Relaxed structures from a DFT study of gaseous GeFBr; name: bromofluorogermylene

They can include metastable forms and fragments. An ion may have rearranged or come apart. Learned potentials proposed many of the starting structures.

The neutral form of GeFBr (1 Br, 1 F and 1 Ge atoms, singlet), relaxed in ωB97X-D3(BJ):
3
pbc="F F F"
Ge -0.805 0.403 0.024
F 0.267 0.578 -1.348
Br 0.538 -0.981 1.324

The cation of GeFBr (1 Br, 1 F and 1 Ge atoms, charge +1, doublet), relaxed in ωB97X-D3(BJ):
3
pbc="F F F"
Ge -0.618 0.309 0.01
F 0.144 0.703 -1.442
Br 0.474 -1.012 1.432

The anion of GeFBr (1 Br, 1 F and 1 Ge atoms, charge -1, doublet), relaxed in ωB97X-D3(BJ):
3
pbc="F F F"
Ge -0.852 0.472 -0.042
F 0.363 0.555 -1.404
Br 0.489 -1.027 1.446
